Relaxed crystal structures

MgZnTi2O6 (R3), relaxed in HSE06:
{"group": "R3", "cell": {"a": 5.053, "c": 13.901}, "sites": [["Mg", "3a", 0, 0, 0], ["Zn", "3a", 0, 0, 0.2832], ["Ti", "3a", 0, 0, 0.4981], ["Ti", "3a", 0, 0, 0.7898], ["O", "9b", 0.0159, 0.647, 0.0671], ["O", "9b", 0.0418, 0.3502, 0.5581]]}

Li2Zn3Ti6O16 (P21), relaxed in HSE06:
{"group": "P2_1", "cell": {"a": 8.364, "b": 8.365, "c": 8.372, "beta": 90.31}, "sites": [["Li", "2a", 0.0071, 0, 0.2523], ["Li", "2a", 0.1264, 0.6212, 0.1263], ["Zn", "2a", 0.2432, 0.7526, 0.5021], ["Zn", "2a", 0.2513, 0.245, 0.0054], ["Zn", "2a", 0.499, 0.9925, 0.7557], ["Ti", "2a", 0.1167, 0.87, 0.8857], ["Ti", "2a", 0.1273, 0.1353, 0.6317], ["Ti", "2a", 0.1323, 0.3774, 0.3845], ["Ti", "2a", 0.3625, 0.6122, 0.8678], ["Ti", "2a", 0.3753, 0.865, 0.1344], ["Ti", "2a", 0.3812, 0.1229, 0.3855], ["O", "2a", 0.1054, 0.3701, 0.1398], ["O", "2a", 0.1093, 0.604, 0.3776], ["O", "2a", 0.1091, 0.8862, 0.6404], ["O", "2a", 0.1117, 0.3516, 0.6082], ["O", "2a", 0.13, 0.1071, 0.8573], ["O", "2a", 0.1412, 0.1395, 0.3933], ["O", "2a", 0.1435, 0.8734, 0.1034], ["O", "2a", 0.1448, 0.6389, 0.8724], ["O", "2a", 0.3526, 0.3548, 0.3598], ["O", "2a", 0.359, 0.1066, 0.6057], ["O", "2a", 0.3606, 0.8581, 0.8885], ["O", "2a", 0.3606, 0.8905, 0.3536], ["O", "2a", 0.379, 0.6419, 0.1092], ["O", "2a", 0.3893, 0.1067, 0.1392], ["O", "2a", 0.3921, 0.393, 0.8902], ["O", "2a", 0.3953, 0.6386, 0.6414]]}

Li3Zn3Ti6O16 (P21), relaxed in HSE06:
{"group": "P2_1", "cell": {"a": 8.347, "b": 8.396, "c": 8.408, "beta": 90.06}, "sites": [["Li", "2a", 0.1238, 0, 0.1247], ["Li", "2a", 0.2465, 0.1236, 0.5015], ["Li", "2a", 0.3742, 0.7489, 0.6257], ["Zn", "2a", 0.0027, 0.3763, 0.2508], ["Zn", "2a", 0.2525, 0.6237, 0.0035], ["Zn", "2a", 0.4978, 0.3711, 0.7519], ["Ti", "2a", 0.115, 0.2578, 0.8739], ["Ti", "2a", 0.121, 0.4994, 0.627], ["Ti", "2a", 0.1299, 0.7588, 0.3837], ["Ti", "2a", 0.3647, 0.9929, 0.8709], ["Ti", "2a", 0.3703, 0.2414, 0.1367], ["Ti", "2a", 0.3837, 0.4981, 0.3816], ["O", "2a", 0.1073, 0.7496, 0.1358], ["O", "2a", 0.1112, 0.9777, 0.3722], ["O", "2a", 0.1071, 0.2526, 0.6442], ["O", "2a", 0.1244, 0.7412, 0.6068], ["O", "2a", 0.1297, 0.481, 0.8675], ["O", "2a", 0.1425, 0.5143, 0.3803], ["O", "2a", 0.1418, 0.2487, 0.1081], ["O", "2a", 0.1437, 0.0118, 0.8767], ["O", "2a", 0.3588, 0.7321, 0.3709], ["O", "2a", 0.3634, 0.4954, 0.6038], ["O", "2a", 0.3617, 0.234, 0.8882], ["O", "2a", 0.3744, 0.2668, 0.3533], ["O", "2a", 0.3815, 0.0188, 0.1095], ["O", "2a", 0.388, 0.4845, 0.1369], ["O", "2a", 0.3902, 0.7689, 0.8793], ["O", "2a", 0.3942, 0.0009, 0.6463]]}

Li3Zn3ScTi5O16 (P21), relaxed in HSE06:
{"group": "P2_1", "cell": {"a": 8.381, "b": 8.426, "c": 8.428, "beta": 90.26}, "sites": [["Li", "2a", 0.1266, 0, 0.1224], ["Li", "2a", 0.2478, 0.1278, 0.504], ["Li", "2a", 0.3767, 0.7554, 0.6211], ["Zn", "2a", 0.0036, 0.3808, 0.2534], ["Zn", "2a", 0.2549, 0.623, 0.0028], ["Zn", "2a", 0.4964, 0.3736, 0.7542], ["Ti", "2a", 0.1137, 0.2551, 0.8793], ["Sc", "2a", 0.1228, 0.5087, 0.629], ["Ti", "2a", 0.134, 0.7684, 0.376], ["Ti", "2a", 0.366, 0.9948, 0.8702], ["Ti", "2a", 0.3718, 0.243, 0.1382], ["Ti", "2a", 0.3842, 0.502, 0.3824], ["O", "2a", 0.1088, 0.7495, 0.1328], ["O", "2a", 0.1229, 0.9808, 0.3677], ["O", "2a", 0.1032, 0.2588, 0.6488], ["O", "2a", 0.1256, 0.7495, 0.6019], ["O", "2a", 0.1288, 0.4789, 0.8707], ["O", "2a", 0.1457, 0.5166, 0.3804], ["O", "2a", 0.1416, 0.2503, 0.1104], ["O", "2a", 0.1432, 0.0144, 0.8766], ["O", "2a", 0.3611, 0.7338, 0.3666], ["O", "2a", 0.3731, 0.5012, 0.6017], ["O", "2a", 0.36, 0.2356, 0.8892], ["O", "2a", 0.3755, 0.2708, 0.3534], ["O", "2a", 0.3821, 0.0216, 0.1088], ["O", "2a", 0.3901, 0.4853, 0.1352], ["O", "2a", 0.3896, 0.7706, 0.8789], ["O", "2a", 0.393, 0.0041, 0.6483]]}
